Relaxed structures: BaSrScNbO6

In BaSrScNbO6, every Sr atom was replaced by Ca, Sn or Pb. Each began in the structure of BaSrScNbO6, and the atoms and the lattice relaxed within its symmetry.

BaSrScNbO6 (R3), relaxed in r2SCAN (VASP):
{"group": "R3", "cell": {"a": 5.781, "c": 14.128}, "sites": [["Ba", "3a", 0, 0, 0.75], ["Nb", "3a", 0, 0, 0], ["O", "9b", 0.0095, 0.528, 0.7478], ["O", "9b", 0.1323, 0.3433, 0.5855], ["Sc", "3a", 0, 0, 0.5002], ["Sr", "3a", 0, 0, 0.25]]}

BaCaScNbO6 (R3), relaxed in PBEsol (VASP):
{"group": "R3", "cell": {"a": 5.663, "c": 14.168}, "sites": [["Ba", "3a", 0, 0, 0.2465], ["Ca", "3a", 0, 0, 0.7254], ["Nb", "3a", 0, 0, 0.0003], ["O", "9b", 0.0002, 0.5354, 0.2592], ["O", "9b", 0.0116, 0.4266, 0.7514], ["Sc", "3a", 0, 0, 0.4959]]}

BaCaScNbO6 (R3), relaxed in HSE06 (VASP):
{"group": "R3", "cell": {"a": 5.681, "c": 14.218}, "sites": [["Ba", "3a", 0, 0, 0.7534], ["Ca", "3a", 0, 0, 0.2738], ["Nb", "3a", 0, 0, 0.9998], ["O", "9b", 0.0019, 0.5344, 0.7405], ["O", "9b", 0.0983, 0.3454, 0.5825], ["Sc", "3a", 0, 0, 0.5039]]}

BaSnScNbO6 (R3m), relaxed in PBEsol (VASP):
{"group": "R3m", "cell": {"a": 5.746, "c": 14.384}, "sites": [["Ba", "3a", 0, 0, 0.7555], ["Nb", "3a", 0, 0, 0.9963], ["O", "9b", 0.1715, 0.3431, 0.0694], ["O", "9b", 0.1726, 0.3452, 0.582], ["Sc", "3a", 0, 0, 0.5064], ["Sn", "3a", 0, 0, 0.2875]]}

BaSnScNbO6 (R3m), relaxed in HSE06 (VASP):
{"group": "R3m", "cell": {"a": 5.762, "c": 14.466}, "sites": [["Ba", "3a", 0, 0, 0.2447], ["Nb", "3a", 0, 0, 0.0055], ["O", "9b", 0.0099, 0.5049, 0.265], ["O", "9b", 0.0128, 0.5064, 0.7506], ["Sc", "3a", 0, 0, 0.4934], ["Sn", "3a", 0, 0, 0.7095]]}

BaPbScNbO6 (R3), relaxed in PBEsol (VASP):
{"group": "R3", "cell": {"a": 5.75, "c": 14.199}, "sites": [["Ba", "3a", 0, 0, 0.247], ["Nb", "3a", 0, 0, 0.9997], ["O", "9b", 0.0105, 0.47, 0.75], ["O", "9b", 0.1449, 0.8106, 0.5913], ["Pb", "3a", 0, 0, 0.7325], ["Sc", "3a", 0, 0, 0.4969]]}

BaCaScNbO6 (R3), held on the lattice of BaSrScNbO6, relaxed in r2SCAN (VASP):
{"group": "R3", "cell": {"a": 5.781, "c": 14.129}, "sites": [["Ba", "3a", 0, 0, 0.7526], ["Ca", "3a", 0, 0, 0.2716], ["Nb", "3a", 0, 0, 0.0003], ["O", "9b", 0.0027, 0.5363, 0.7413], ["O", "9b", 0.0993, 0.3454, 0.5826], ["Sc", "3a", 0, 0, 0.5038]]}

BaCaScNbO6 (R3), held on the lattice of BaSrScNbO6, relaxed in PBEsol (VASP) (doubtful: this method may have relaxed the cell to another structure than the given one):
{"group": "R3", "cell": {"a": 5.748, "c": 14.029}, "sites": [["Ba", "3a", 0, 0, 0.7505], ["Ca", "3a", 0, 0, 0.2509], ["Nb", "3a", 0, 0, 0.0001], ["O", "9b", 0.0095, 0.5423, 0.7476], ["O", "9b", 0.0952, 0.3454, 0.5849], ["Sc", "3a", 0, 0, 0.5011]]}

BaCaScNbO6 (R3), held on the lattice of BaSrScNbO6, relaxed in HSE06 (VASP):
{"group": "R3", "cell": {"a": 5.762, "c": 14.092}, "sites": [["Ba", "3a", 0, 0, 0.7528], ["Ca", "3a", 0, 0, 0.2721], ["Nb", "3a", 0, 0, 0.0002], ["O", "9b", 0.0036, 0.5366, 0.741], ["O", "9b", 0.1016, 0.3461, 0.5826], ["Sc", "3a", 0, 0, 0.5038]]}
